Relaxed structures: amorphous Hf52Ba32Al16 oxide

A learned potential made each cell by melting and quenching, and DFT then relaxed it at 0 K.

A cell of the glass, with its volume free (Al6Ba12Hf20O61), relaxed in r2SCAN+rVV10:
99
Lattice="11.4609 0 0 0 11.4609 0 0 0 11.4609" pbc="T T T"
O 2.885 4.404 0.092
O 0.227 5.717 0.111
O 1.374 10.925 0.058
O 6.546 1.426 0.388
Hf 1.108 3.863 0.495
O 0.872 8.083 0.492
O 3.603 8.997 0.452
O 4.069 0.307 0.565
O 9.112 0.407 0.58
O 5.777 7.43 0.691
Ba 8.313 8.685 0.848
Ba 8.404 3.264 0.889
O 5.843 4.368 0.967
O 1.885 1.993 1.098
Al 6.363 5.944 1.402
Hf 1.891 9.609 1.409
O 8.132 5.985 1.455
Hf 5.604 0.536 1.96
Hf 0.97 6.71 2.004
O 5.885 10 2.032
O 2.961 6.861 2.174
O 10.136 9.869 2.232
O 1.032 4.595 2.415
Hf 4.697 8.212 2.351
Hf 9.566 0.253 2.538
Al 1.253 1.326 2.601
O 10.967 1.759 2.605
Ba 3.887 4.279 2.729
O 1.373 11.11 2.822
O 7.614 0.798 2.898
O 3.337 9.577 2.879
O 5.722 6.337 3.019
O 0.95 8.569 3.141
O 10.77 6.776 3.187
O 4.66 1.611 3.304
O 9.579 4.117 3.255
Hf 8.911 6.081 3.251
O 8.576 8.063 3.734
O 1.868 2.378 3.864
Hf 11.386 3.573 3.922
Hf 10.484 8.862 4.043
O 5.154 8.432 4.383
Hf 2.155 9.928 4.452
O 9.519 10.896 4.528
Ba 7.602 2.793 4.745
Ba 6.95 10.271 4.746
O 7.742 5.528 4.752
Hf 6.181 6.848 5.071
Hf 3.434 1.841 5.231
O 3.331 11.302 5.155
O 10.886 2.206 5.327
O 0.381 10.441 5.348
O 5.075 2.95 5.544
O 0.098 4.735 5.522
O 10.652 8.126 5.933
O 4.852 5.769 6.03
O 2.124 8.519 5.951
Hf 10.422 0.379 6.152
O 2.37 3.315 6.282
O 7.099 7.911 6.459
O 8.648 1.234 6.658
Ba 2.286 5.961 6.874
Ba 9.244 6.167 6.868
Hf 0.473 3.218 6.953
O 6.098 11.075 6.974
O 7.352 4.161 7.15
Hf 5.371 4.122 7.17
Hf 0.551 9.201 7.153
Ba 4.286 9.283 7.196
O 3.616 1.204 7.287
O 0.609 1.248 7.478
O 10.404 10.448 7.627
O 9.975 3.344 7.813
Al 5.209 0.742 7.927
O 1.875 10.421 8.099
Al 2.189 0.683 8.207
O 5.988 2.294 8.248
Hf 8.095 2.483 8.233
Ba 7.945 9.678 8.348
O 0.705 4.478 8.517
O 0.846 7.739 8.594
O 4.34 4.81 8.675
O 8.265 0.83 9.424
O 4.703 11.384 9.389
O 9.89 6.212 9.476
O 5.016 8.585 9.456
Hf 10.393 4.286 9.562
O 2.251 1.434 9.803
O 8.468 3.637 9.874
Ba 10.923 0.188 10.006
Hf 11.236 7.484 10.242
O 10.004 8.954 10.298
Ba 4.71 2.913 10.504
Ba 3.727 6.65 10.565
Hf 4.995 10.001 10.764
O 6.996 10.264 10.82
Al 7.69 0.4 11.002
O 11.022 3.018 10.969
Al 2.488 0.78 11.385

A cell of the glass, with its volume free (Al6Ba12Hf20O61), relaxed in r2SCAN+rVV10:
99
Lattice="11.4478 0 0 0 11.4478 0 0 0 11.4478" pbc="T T T"
O 1.357 6.934 0.001
O 6.645 7.206 0.226
O 8.076 10.078 0.171
O 10.02 0.754 0.495
Al 8.301 0.353 0.706
Hf 6.612 3.344 0.755
O 4.992 9.813 0.867
Ba 4.303 6.108 1.236
O 9.397 6.285 1.242
Hf 6.568 8.826 1.341
O 2.057 4.564 1.4
Ba 10.618 8.517 1.506
Hf 10.903 2.23 1.579
O 4.731 3.628 1.624
O 1.251 1.427 1.762
O 8.918 3 1.806
Hf 3.012 2.595 1.921
Ba 2.856 10.313 2.21
O 7.986 0.16 2.427
O 7.112 5.088 2.491
Hf 9.272 4.872 2.633
O 4.039 1.039 2.721
O 8.068 8.736 2.743
O 6.714 2.499 2.773
O 11.171 4.144 2.772
O 5.684 7.686 2.791
O 0.686 7.184 2.989
Al 8.403 1.865 3.3
Hf 1.485 5.421 3.319
O 10.2 1.38 3.415
O 2.454 3.414 3.695
Hf 5.594 1.167 3.91
Al 6.716 4.027 3.917
O 3.415 5.83 3.898
Hf 7.167 7.024 3.951
O 10.028 10.042 4.094
O 9.086 6.114 4.203
Hf 8.003 10.31 4.166
O 5.82 10.487 4.157
Al 10.871 0.072 4.399
O 8.45 3.524 4.377
O 1.156 11.429 4.436
O 7.582 0.956 4.669
O 5.386 3.158 4.756
O 2.944 9.432 4.93
Ba 0.247 2.792 5.069
Hf 3.741 4.25 5.146
O 6.665 5.447 5.101
Ba 10.834 7.627 5.247
O 1.026 5.389 5.273
O 7.703 8.424 5.262
O 4.682 0.859 5.691
Al 1.708 10.417 5.74
Hf 4.64 10.185 5.784
O 10.54 0.655 6.051
O 2.621 2.856 6.173
Hf 8.682 4.696 6.248
O 8.287 10.601 6.317
O 5.328 8.388 6.473
Ba 2.884 7.367 6.604
O 0.393 9.688 6.632
O 3.88 5.115 6.932
O 10.059 3.508 6.959
O 2.87 10.912 7.025
Ba 7.102 1.523 7.148
O 9.613 6.228 7.129
Hf 3.355 1.419 7.238
Hf 7.119 9.127 7.172
Hf 10.104 10.583 7.202
O 5.869 10.692 7.37
O 7.458 4.17 7.661
Ba 1.131 4.464 7.743
O 9.263 8.743 7.845
O 0.826 7.27 8.284
O 4.79 1.885 8.515
O 2.141 2.01 8.744
Ba 5.722 5.743 8.708
Hf 10.358 7.015 8.801
O 9.563 11.208 9.019
O 7.002 9.029 9.169
O 3.43 7.987 9.25
Ba 9.283 3.183 9.633
O 10.923 5.323 9.745
Ba 4.637 10.239 9.841
Hf 8.859 9.411 9.868
Hf 3.718 2.886 9.968
O 2.479 4.526 10.001
Hf 1.632 8.236 10.003
O 10.893 8.811 10.058
O 8.839 7.285 10.164
Ba 0.804 0.549 10.438
O 5.332 3.893 10.576
O 2.055 9.915 10.978
O 7.799 4.631 11.124
Hf 0.978 4.952 11.175
O 11.38 3.199 11.319
O 7.265 1.61 11.428
O 3.228 1.748 11.417
Al 8.144 6.3 11.439

A cell of the glass, with its volume free (Al6Ba13Hf20O62), relaxed in r2SCAN+rVV10:
101
Lattice="11.7572 0 0 0 11.7572 0 0 0 11.7572" pbc="T T T"
O 6.322 5.045 0.042
O 7.072 9.394 0.136
O 9.304 4.231 0.159
Al 11.03 3.963 0.507
O 0.459 5.302 0.507
O 0.261 9.8 0.547
O 2.8 3.472 0.566
O 9.424 11.535 0.717
Hf 8.152 5.623 0.827
O 6.463 0.472 0.998
Hf 7.735 10.684 1.368
O 4.8 6.946 1.638
O 11.042 2.863 1.818
O 9.719 6.59 1.799
Ba 2.325 8.629 1.92
Hf 10.829 10.572 1.925
O 1.561 1.167 2.024
O 4.425 1.886 1.989
Al 2.732 2.405 1.996
Ba 8.661 2.172 2.142
O 4.199 10.355 2.061
O 9.128 9.487 2.319
Hf 5.161 0.138 2.653
O 7.631 4.715 2.653
Al 0.146 1.732 2.841
Ba 4.915 4.549 2.87
O 10.901 0.324 3.125
O 6.838 10.736 3.223
Hf 9.666 7.817 3.286
O 11.48 9.101 3.272
O 2.707 3.351 3.474
Ba 5.578 8.389 3.817
O 7.941 7.133 3.933
Al 8.177 5.394 4.214
O 8.277 1.092 4.346
O 2.049 7.663 4.256
O 0.249 2.302 4.483
O 9.752 4.706 4.64
O 5.203 0.321 4.714
O 1.217 5.294 4.894
O 10.705 7.197 4.862
O 4.768 6.108 5.148
Hf 0.48 8.618 5.126
Hf 1.776 3.331 5.22
O 5.243 3.285 5.312
Hf 7.241 11.547 5.326
O 1.547 10.257 5.497
O 7.364 4.981 5.692
Hf 11.209 5.449 5.769
Hf 2.836 6.582 5.802
O 7.407 9.559 5.901
Al 5.669 4.824 6.021
O 3.729 8.536 6.04
Ba 11.569 0.273 6.059
Ba 8.808 2.76 6.101
Hf 4.754 1.626 6.307
O 2.59 1.811 6.339
O 10.746 9.363 6.438
O 3.008 4.548 6.487
O 0.067 3.688 6.728
O 0.936 7.182 6.715
O 6.661 1.128 6.79
O 8.899 11.514 6.847
Hf 2.94 10.187 6.991
Hf 8.979 9.51 7.243
O 4.096 11.708 7.386
Ba 5.661 7.956 7.541
O 10.536 5.895 7.738
O 5.629 4.997 7.789
O 3.352 6.558 7.938
O 1.602 11.19 8.07
O 4.405 2.521 8.232
O 8.174 7.847 8.215
Hf 3.723 4.485 8.318
Al 0.096 6.894 8.257
Hf 2.53 1.255 8.489
O 0.334 1.437 8.567
O 9.524 2.965 8.609
Hf 11.466 3.245 8.682
O 3.355 9.183 8.742
Ba 8.134 5.328 8.859
Ba 7.843 0.534 9.018
O 2.087 3.354 9.147
O 0.536 8.327 9.222
O 6.553 10.092 9.188
O 9.281 9.96 9.326
Hf 2.466 7.579 9.418
O 1.027 5.892 9.467
Ba 11.691 10.917 9.954
Hf 7.724 8.721 10.061
O 3.286 0.726 10.217
O 5.914 7.545 10.175
O 3.67 5.23 10.347
O 11.723 3.372 10.731
Ba 4.555 10.264 10.825
Hf 1.738 4.45 10.935
O 8.544 6.971 11.049
Ba 4.875 2.426 11.191
O 3.14 7.764 11.254
Hf 4.901 6.504 11.48
Ba 11.087 7.437 11.488

A cell of the glass, with its volume free (Al6Ba12Hf20O61), relaxed in r2SCAN+rVV10:
99
Lattice="11.562 0 0 0 11.562 0 0 0 11.562" pbc="T T T"
O 6.896 1.958 0.002
O 2.661 0.1 0.322
O 9.085 0.434 0.515
O 7.327 5.976 0.47
O 0.204 10.149 0.492
Ba 5.443 10.661 0.497
O 4.725 3.955 0.635
O 8.784 3.769 0.837
Al 1.954 10.127 0.843
O 9.115 8.972 1.118
O 0.197 5.433 1.301
O 1.976 3.11 1.38
Ba 0.459 1.006 1.833
Hf 8.176 1.948 1.819
Al 3.658 3.434 1.884
Hf 7.908 5.077 2.239
O 4.949 8.321 2.21
Ba 11.294 7.706 2.305
O 6.848 0.612 2.508
Hf 1.081 4.424 2.645
O 2.006 10.077 2.573
O 4.325 2.223 2.92
O 9.686 1.472 3.047
O 3.132 4.846 2.961
O 6.186 5.745 2.983
O 7.479 3.331 3.096
O 9.155 6.182 3.241
O 4.519 10.964 3.159
Al 5.381 0.888 3.436
Al 5.881 7.393 3.392
Hf 3.606 9.216 3.488
O 2.126 7.708 3.562
O 0.29 3.041 3.821
Ba 8.422 10.471 3.847
O 7.284 8.179 4.021
O 0.279 0.204 4.317
O 0.785 5.586 4.376
Hf 2.789 6.149 4.592
O 4.576 7.329 4.625
Al 8.725 7.297 4.572
O 10.055 8.44 4.626
Ba 5.663 3.853 4.77
Hf 10.619 1.652 4.868
Ba 2.743 1.025 4.968
O 5.447 1.261 5.143
Ba 0.697 9.399 5.403
O 3.554 9.638 5.515
O 9.14 0.571 5.705
O 2.658 4.409 5.846
Hf 0.555 4.185 5.896
O 10.104 3.517 5.968
O 8.274 6.55 6.106
O 0.855 2.198 6.247
O 2.495 7.183 6.324
Hf 4.448 8.097 6.641
O 7.061 3.8 6.982
O 5.254 6.189 7.013
O 11.433 10.998 7.182
Ba 5.505 0.279 7.497
Hf 7.163 5.781 7.499
O 5.836 9.232 7.487
Hf 8.934 3.101 7.645
O 0.449 5.357 7.553
O 8.559 9.712 7.59
Hf 9.528 11.442 7.563
O 2.935 1.179 7.768
O 10.511 1.799 7.929
Hf 0.833 1.071 8.023
O 7.946 1.297 8.131
Ba 4.101 3.746 8.076
Ba 10.076 7.382 8.124
Hf 1.993 6.557 8.186
O 8.886 4.958 8.47
O 3.565 8.008 8.502
O 7.467 7.123 9.014
O 0.956 8.006 8.98
Hf 7.169 9.191 8.985
O 1.458 11.025 9.298
O 2.736 5.353 9.532
Hf 2.506 9.363 9.571
O 4.042 10.689 9.608
O 1.341 2.078 9.747
O 9.818 11.484 9.671
O 9.087 2.911 9.859
O 6.989 11.035 9.851
Hf 2.965 0.838 10.026
O 4.574 2.055 10.03
O 6.382 4.317 9.964
O 9.15 8.95 10.059
Hf 8.196 1.082 10.182
Hf 8.324 4.675 10.538
Ba 0.426 4.322 10.551
O 9.611 6.237 10.746
O 6.52 8.554 10.946
Al 5.622 3.072 11.002
Hf 9.956 10.315 11.326
Hf 8.277 7.677 11.385
Ba 4.675 6.576 11.511
O 2.71 8.847 11.471

A cell of the glass, with its volume free (Al6Ba12Hf20O61), relaxed in r2SCAN+rVV10:
99
Lattice="11.3986 0 0 0 11.3986 0 0 0 11.3986" pbc="T T T"
O 6.218 5.895 0.065
Hf 0.755 9.678 0.263
O 0.787 4.461 0.412
O 3.777 7.147 0.441
O 4.598 2.127 0.598
O 8.804 0.138 0.679
Hf 1.903 6.336 0.946
O 10.616 2.179 0.974
O 9.903 6.72 1.091
Hf 3.892 9.084 1.266
O 3.675 11.071 1.252
Ba 8.012 9.11 1.37
O 1.905 8.395 1.588
Al 3.518 1.353 1.8
Hf 5.155 6.067 1.765
O 3.324 5.118 1.898
O 0.06 10.454 1.984
Hf 10.202 0.602 2.095
Hf 0.443 3.308 2.105
O 5.65 8.005 2.104
O 1.902 1.842 2.172
Ba 6.589 2.094 2.209
O 10.138 4.356 2.644
Al 10.5 6.064 2.62
O 0.941 5.959 2.679
O 6.343 4.757 2.786
O 8.537 0.756 3.194
O 3.706 9.174 3.286
O 4.291 1.421 3.496
O 11.058 1.775 3.565
O 6.014 10.266 3.668
O 4.512 6.577 3.827
O 8.681 9.459 3.788
Hf 2.654 5.187 3.932
Al 5.21 8.355 3.852
O 1.45 3.599 4.001
O 10.251 7.07 4.021
Ba 1.052 8.748 4.025
O 2.23 11.11 4.329
Hf 4.201 10.891 4.416
Hf 1.427 1.496 4.551
O 6.701 7.665 4.643
Hf 7.683 11.032 4.628
Ba 9.098 3.137 4.723
Hf 6.151 5.503 4.697
O 6.603 1.443 4.829
O 4.276 4.232 4.84
O 8.142 5.702 5.099
Hf 8.807 7.916 5.077
O 1.933 6.239 5.368
Hf 5.041 2.467 5.506
O 4.629 9.053 5.604
O 8.93 0.588 5.934
O 0.297 0.51 6.037
O 6.614 3.813 5.961
O 10.325 9.182 5.968
O 2.611 2.233 6.059
O 4.5 0.42 6.19
O 7.621 9.598 6.335
Al 10.246 10.936 6.352
Hf 6.064 8.205 6.647
O 5.762 6.209 6.662
O 9.345 4.077 7.133
Ba 11.195 6.18 7.091
O 8.272 7.24 7.137
Hf 7.704 5.154 7.248
Al 3.463 1.335 7.312
Ba 3.33 5.243 7.261
O 4.763 2.533 7.624
Ba 7.609 1.711 7.89
O 2.005 7.514 8.076
Ba 1.155 9.916 8.088
O 10.035 10.779 8.119
Ba 0.268 1.939 8.301
Hf 8.596 9.082 8.289
O 1.297 4.106 8.533
O 6.38 8.723 8.517
O 2.69 0.568 8.597
O 10.379 8.157 8.672
O 7.096 4.358 8.961
O 4.616 6.805 9.181
O 7.945 10.581 9.517
O 9.391 1.844 9.681
O 10.676 5.499 9.793
Hf 2.851 7.54 9.794
Al 0.889 4.814 10.05
O 8.191 7.678 10.104
Ba 4.756 4.041 10.154
Hf 6.155 7.574 10.213
Ba 4.627 11.342 10.188
Hf 9.647 11.371 10.265
O 2.436 5.616 10.365
O 0.338 11.217 10.405
Hf 10.193 7.354 10.529
O 2.713 9.439 10.578
O 0.871 7.591 10.872
Ba 9.014 4.036 11.103
O 5.504 9.139 11.213
O 10.219 9.305 11.199

A cell of the glass, with its volume free (Al6Ba12Hf19O59), relaxed in r2SCAN+rVV10:
96
Lattice="11.447 0 0 0 11.447 0 0 0 11.447" pbc="T T T"
O 6.836 3.879 0.001
Ba 1.812 6.769 0.142
O 6.209 10.276 0.291
Hf 8.795 2.599 0.551
O 0.487 4.311 0.55
O 10.56 1.755 0.672
O 4.841 7.696 0.691
Hf 6.851 8.407 0.788
Hf 6.183 0.686 0.855
O 8.865 8.803 1.102
O 1.859 0.849 1.218
O 7.243 6.419 1.201
Ba 3.071 3.403 1.6
O 11.07 6.839 1.588
O 9.021 4.267 1.752
Hf 7.076 4.567 1.843
Hf 2.138 10.305 1.792
O 0.1 9.913 1.894
O 7.218 2.333 2.017
O 2.427 8.222 2.173
Al 4.338 8.25 2.307
Hf 10.321 8.376 2.342
O 4.099 10.069 2.452
O 2.295 5.415 2.698
O 6.598 0.152 2.824
O 6.173 8.745 2.752
O 4.383 1.485 2.904
Ba 11.141 0.861 3.135
Ba 11.239 4.658 3.249
Al 5.581 10.32 3.341
O 5.805 4.028 3.359
Al 2.38 6.938 3.43
O 1.974 11.036 3.733
Hf 6.113 2.044 3.774
O 1.67 2.532 3.774
O 4.053 7.383 3.919
O 9.666 7.497 4.012
Hf 2.938 1.234 4.318
O 9.843 2.609 4.417
O 1.149 7.219 4.64
Ba 7.063 7.84 4.952
O 5.437 10.437 5.073
O 7.269 1.474 5.369
O 4.539 2.192 5.431
Ba 4.626 5.053 5.566
Hf 10.86 7.529 5.636
O 8.538 10.206 5.577
O 7.244 5.39 5.701
Ba 2.685 9.296 5.684
O 11.206 9.45 5.699
Hf 9.161 1.954 6.076
O 2.614 0.414 6.241
O 10.745 5.37 6.259
Hf 6.875 11.053 6.426
O 10.914 0.854 6.632
O 9.001 7.473 6.692
Hf 8.718 5.362 6.905
Hf 9.983 10.451 6.976
Hf 4.031 1.579 7.325
O 8.814 3.4 7.321
O 2.291 5.494 7.284
O 8.49 0.468 7.509
O 2.068 2.541 7.549
O 4.867 6.817 7.544
O 6.65 9.278 7.461
Al 0.519 5.541 7.553
O 0.226 7.297 7.636
O 5.641 0.519 7.797
Hf 1.166 0.7 7.828
O 0.482 10.229 8.148
Al 3.281 6.744 8.18
O 4.518 3.314 8.291
Hf 7.957 8.153 8.393
O 2.565 8.31 8.488
O 9.369 9.468 8.646
O 8.087 6.041 8.678
O 3.046 0.352 8.791
Al 0.81 8.56 8.756
Hf 2.65 3.977 8.86
Ba 7.125 2.38 9.019
O 0.511 4.479 8.999
Ba 4.737 9.731 9.538
O 3.294 5.741 9.673
O 0.626 1.126 9.759
Ba 5.81 5.807 10.078
O 7.074 8.109 10.201
O 9.54 3.456 10.348
O 0.123 8.226 10.305
O 2.325 2.918 10.514
Hf 0.079 3.036 10.642
Hf 2.631 0.784 10.799
Ba 10.404 10.55 10.837
O 7.776 1.058 11.149
Ba 9.662 6.086 11.055
O 2.615 10.254 11.238
O 4.562 1.199 11.257
